Relaxed point defects in Mg2Al2Se5 (P-3m1)

Each is one defect in a periodic cell, named by the atoms that it adds and removes. Nearby atoms may have rearranged, and its site needn't be the most stable one. Unless it was free, the lattice is the bulk crystal's, which may come from another functional.

One Se vacancy (Al14Mg14Se34, charge +2), relaxed in r2SCAN+rVV10:
62
Lattice="7.7462 6.7084 0 -1.9365 10.0626 0 0 0 16.0342" pbc="T T T"
Se 1.912 3.294 0.004
Se 3.934 6.71 0.007
Se -0.043 6.771 0.006
Mg 1.939 5.595 1.57
Mg 3.924 8.965 1.595
Mg 1.937 12.251 1.591
Mg 5.772 12.325 1.594
Mg 0.021 2.491 1.792
Mg 5.579 5.473 1.794
Mg 0.212 8.799 1.792
Se 5.883 7.808 2.934
Se -0.044 11.124 2.929
Se 5.791 14.593 2.94
Se 3.878 11.182 2.992
Se 3.724 4.356 3.071
Se -0.019 4.654 3.07
Se 2.113 7.765 3.069
Al 0.002 11.168 5.249
Al 5.83 7.826 5.254
Al 3.882 11.177 5.293
Al 5.813 14.54 5.258
Al 0.01 4.497 5.367
Al 3.855 4.456 5.367
Al 1.97 7.813 5.367
Se 0.01 2.229 6.306
Se 5.814 5.597 6.305
Se -0.003 8.946 6.306
Se 3.918 8.949 6.342
Se 1.922 12.259 6.336
Se 5.791 12.328 6.34
Se 1.94 5.595 6.428
Se 3.874 11.178 9.602
Se 0.023 4.441 9.689
Se 3.892 4.512 9.693
Se 1.894 7.823 9.688
Se 5.816 7.828 9.721
Se -0.001 11.175 9.722
Se 5.804 14.542 9.721
Al 1.931 5.594 10.735
Al 3.843 8.958 10.662
Al 1.958 12.315 10.662
Al 5.804 12.274 10.662
Al 0.001 2.229 10.771
Al 5.813 5.605 10.778
Al -0.018 8.947 10.775
Se 1.935 5.589 13.037
Se 3.701 9.007 12.959
Se 5.832 12.117 12.958
Se 2.09 12.415 12.957
Se 0.023 2.177 13.09
Se 5.856 5.645 13.098
Se -0.069 8.963 13.095
Mg 5.6 7.969 14.237
Mg 0.236 11.297 14.234
Mg 5.791 14.28 14.238
Mg 0.04 4.445 14.433
Mg 3.873 4.518 14.441
Mg 1.891 7.806 14.436
Mg 3.875 11.176 14.46
Se 5.859 10.002 16.025
Se 1.882 10.063 16.022
Se 3.905 13.479 16.025

One Se vacancy (Al14Mg14Se34, charge +1, atomic moments summing to 0.4 μB), relaxed in r2SCAN+rVV10:
62
Lattice="7.7462 6.7084 0 -1.9365 10.0626 0 0 0 16.0342" pbc="T T T"
Se 3.818 6.674 0.024
Se -0.001 6.771 0.024
Se 1.996 10.035 0.023
Mg 0.004 2.232 1.595
Mg 1.913 5.59 1.636
Mg 5.799 5.571 1.594
Mg 3.885 8.92 1.634
Mg 0.018 8.962 1.633
Mg 1.96 12.295 1.592
Mg 5.804 12.318 1.595
Se -0.017 4.464 2.981
Se 3.864 4.46 2.984
Se 1.94 7.823 3.02
Se 5.825 7.808 2.981
Se 0.012 11.195 2.982
Se 3.89 11.173 2.983
Se 5.812 14.548 2.985
Al 0.003 4.47 5.277
Al 3.872 4.464 5.28
Al 1.942 7.824 5.309
Al 5.813 7.824 5.277
Al 0.007 11.181 5.278
Al 3.885 11.177 5.279
Al 5.813 14.538 5.281
Se -0.001 2.235 6.317
Se 1.933 5.581 6.332
Se 5.804 5.589 6.319
Se 3.882 8.947 6.333
Se -0.006 8.953 6.331
Se 1.942 12.293 6.323
Se 5.812 12.302 6.322
Se -0.004 4.453 9.696
Se 3.875 4.482 9.685
Se 1.939 7.82 9.69
Se 5.816 7.83 9.703
Se -0.01 11.183 9.705
Se 3.867 11.183 9.677
Se 5.815 14.521 9.681
Al 1.916 5.583 10.72
Al 5.81 5.592 10.714
Al -0.004 8.948 10.718
Al 3.873 8.946 10.717
Al 1.93 12.3 10.713
Al 5.81 12.291 10.716
Al -0.007 2.236 10.849
Se 1.895 5.539 13.021
Se 5.864 5.657 13.014
Se 3.929 8.926 13.019
Se -0.028 9.01 13.02
Se 5.839 12.221 13.016
Se 1.862 12.323 13.014
Mg 3.902 4.501 14.417
Mg 1.931 7.826 14.404
Mg 3.84 11.189 14.412
Mg 5.815 14.5 14.417
Mg 0.001 4.617 14.597
Mg 5.681 7.755 14.6
Mg 0.128 11.112 14.596
Se 0.001 0.041 15.958
Se 1.901 3.33 15.958
Se 5.85 10.042 15.956
Se 3.876 13.417 16.006

One Se vacancy (Al14Mg14Se34), relaxed in r2SCAN+rVV10:
62
Lattice="7.7462 6.7084 0 -1.9365 10.0626 0 0 0 16.0342" pbc="T T T"
Mg 0.006 2.23 1.574
Mg 1.927 5.589 1.577
Mg 5.803 5.583 1.563
Mg 0.014 8.948 1.577
Mg 3.879 8.925 1.578
Mg 1.95 12.285 1.564
Mg 5.817 12.307 1.565
Se -0.001 4.465 2.975
Se 3.868 4.458 2.97
Se 1.942 7.82 2.994
Se 5.818 7.816 2.975
Se 0.01 11.179 2.975
Se 3.892 11.169 2.972
Se 5.813 14.542 2.972
Al 0.011 4.457 5.269
Al 3.878 4.461 5.265
Al 1.945 7.819 5.284
Al 5.827 7.821 5.269
Al 0.002 11.175 5.269
Al 3.887 11.173 5.268
Al 5.816 14.534 5.267
Se 0.005 2.231 6.328
Se 1.939 5.578 6.322
Se 5.808 5.587 6.315
Se -0.001 8.944 6.322
Se 3.885 8.94 6.319
Se 1.939 12.289 6.312
Se 5.82 12.297 6.312
Se 3.868 4.482 9.693
Se 1.925 7.828 9.694
Se 3.864 11.177 9.697
Se 5.81 14.542 9.694
Se -0.011 4.388 9.811
Se 5.885 7.878 9.812
Se -0.08 11.236 9.823
Al 1.886 5.58 10.705
Al 5.794 5.634 10.703
Al 3.893 8.918 10.703
Al -0.004 8.995 10.711
Al 1.905 12.286 10.708
Al 5.83 12.296 10.703
Al -0.023 2.254 11.522
Se 1.908 5.558 13.018
Se 5.862 5.629 13.015
Se 3.893 8.93 13.015
Se -0.023 8.977 13.024
Se 5.815 12.249 13.014
Se 1.895 12.34 13.021
Mg 3.902 4.513 14.404
Mg 1.926 7.823 14.401
Mg 3.837 11.185 14.397
Mg 5.818 14.498 14.411
Mg -0.003 4.505 14.461
Mg 5.774 7.812 14.462
Mg 0.049 11.16 14.475
Se 0.003 0.037 15.962
Se 1.904 3.332 15.961
Se 0.002 6.726 16.031
Se 3.855 6.695 16.029
Se 1.96 10.05 16.03
Se 5.845 10.041 15.956
Se 3.875 13.416 16.014

One Se vacancy (Al14Mg14Se34, charge -2), loosely relaxed in r2SCAN+rVV10:
62
Lattice="7.7462 6.7084 0 -1.9365 10.0626 0 0 0 16.0342" pbc="T T T"
Se 0.006 6.668 -0.001
Mg 0.034 2.21 1.645
Mg 5.827 5.56 1.641
Mg 0.013 8.898 1.644
Mg 3.896 8.913 1.644
Mg 1.957 12.286 1.632
Mg 1.934 5.516 1.696
Mg 5.842 12.224 1.705
Se 0.069 11.134 2.95
Se 3.909 4.459 3.028
Se 1.94 7.779 3.007
Se 5.818 7.795 2.972
Se 3.87 11.147 3.018
Se 5.812 14.5 3.01
Se 0.014 4.374 3.057
Al -0.044 3.545 5.313
Al 1.757 7.83 5.33
Al 5.81 8.329 5.286
Al 3.89 11.278 5.347
Al -0.082 11.656 5.26
Al 5.766 14.602 5.345
Al 3.875 4.66 5.355
Se 1.808 5.538 6.273
Se 5.826 5.872 6.268
Se 3.654 9.025 6.332
Se -0.095 9.136 6.274
Se 5.832 12.325 6.291
Se 2.034 12.473 6.347
Se 0.004 4.454 9.668
Se 3.885 4.475 9.672
Se 1.933 7.822 9.667
Se 5.825 7.833 9.672
Se -0.002 11.183 9.676
Se 3.875 11.177 9.67
Se 5.814 14.535 9.666
Al 1.936 5.588 10.717
Al 5.815 5.594 10.726
Al -0.003 8.942 10.729
Al 3.869 8.943 10.719
Al 1.938 12.301 10.723
Al 5.808 12.298 10.714
Al 0.001 2.237 10.751
Se 0.014 2.217 13.03
Se 1.943 5.573 13.002
Se 5.826 5.575 13.012
Se 0.011 8.922 13.016
Se 3.882 8.921 13.001
Se 1.952 12.281 13.007
Se 5.824 12.285 13
Mg 0.011 4.455 14.473
Mg 3.889 4.455 14.466
Mg 1.951 7.798 14.474
Mg 5.814 7.806 14.481
Mg 0.022 11.157 14.477
Mg 3.891 11.155 14.462
Mg 5.823 14.507 14.48
Se 1.964 3.341 15.992
Se 3.876 6.681 16.014
Se -1.921 10.034 16.004
Se 1.959 10.029 16.001
Se 5.812 10.047 15.993
Se 3.885 13.39 16.018

One Se vacancy (Al14Mg14Se34, charge -1, atomic moments summing to 0.4 μB), loosely relaxed in r2SCAN+rVV10:
62
Lattice="7.7462 6.7084 0 -1.9365 10.0626 0 0 0 16.0342" pbc="T T T"
Se 0.001 6.682 0.004
Mg 0.015 2.238 1.595
Mg 1.943 5.554 1.646
Mg 5.83 5.574 1.615
Mg 0 8.914 1.618
Mg 3.884 8.935 1.622
Mg 1.941 12.305 1.619
Mg 5.815 12.248 1.651
Se 0.01 4.415 3.024
Se 3.905 4.48 3.019
Se 1.935 7.802 3.004
Se 5.826 7.822 2.984
Se 0.023 11.162 2.985
Se 3.855 11.161 3.014
Se 5.814 14.504 3.007
Al -0.071 3.836 5.304
Al 3.894 4.602 5.33
Al 1.828 7.798 5.309
Al 5.907 8.184 5.28
Al 3.871 11.222 5.327
Al -0.082 11.485 5.286
Al 5.812 14.551 5.319
Se 1.824 5.492 6.284
Se 5.867 5.793 6.28
Se 3.774 8.958 6.32
Se -0.05 9.068 6.298
Se 5.844 12.255 6.3
Se 1.997 12.421 6.349
Se 0 4.457 9.679
Se 3.879 4.477 9.684
Se 1.934 7.821 9.677
Se 5.818 7.833 9.686
Se -0.007 11.183 9.686
Se 3.872 11.177 9.679
Se 5.812 14.531 9.675
Al 1.931 5.589 10.732
Al 5.813 5.592 10.736
Al -0.005 8.94 10.737
Al 3.864 8.946 10.735
Al 1.935 12.302 10.733
Al 5.805 12.297 10.728
Al -0.004 2.239 10.757
Se 0.003 2.227 13.04
Se 1.939 5.585 13.019
Se 5.817 5.586 13.023
Se 0.004 8.935 13.024
Se 3.87 8.933 13.02
Se 1.941 12.293 13.018
Se 5.813 12.293 13.014
Mg 0.002 4.469 14.46
Mg 3.881 4.467 14.458
Mg 1.939 7.813 14.47
Mg 5.806 7.817 14.467
Mg 0.012 11.17 14.464
Mg 3.876 11.171 14.454
Mg 5.815 14.52 14.464
Se 1.955 3.353 16.013
Se 3.877 6.7 16.032
Se -1.928 10.047 16.019
Se 1.94 10.05 16.028
Se 5.802 10.059 16.006
Se 3.879 13.404 16.029
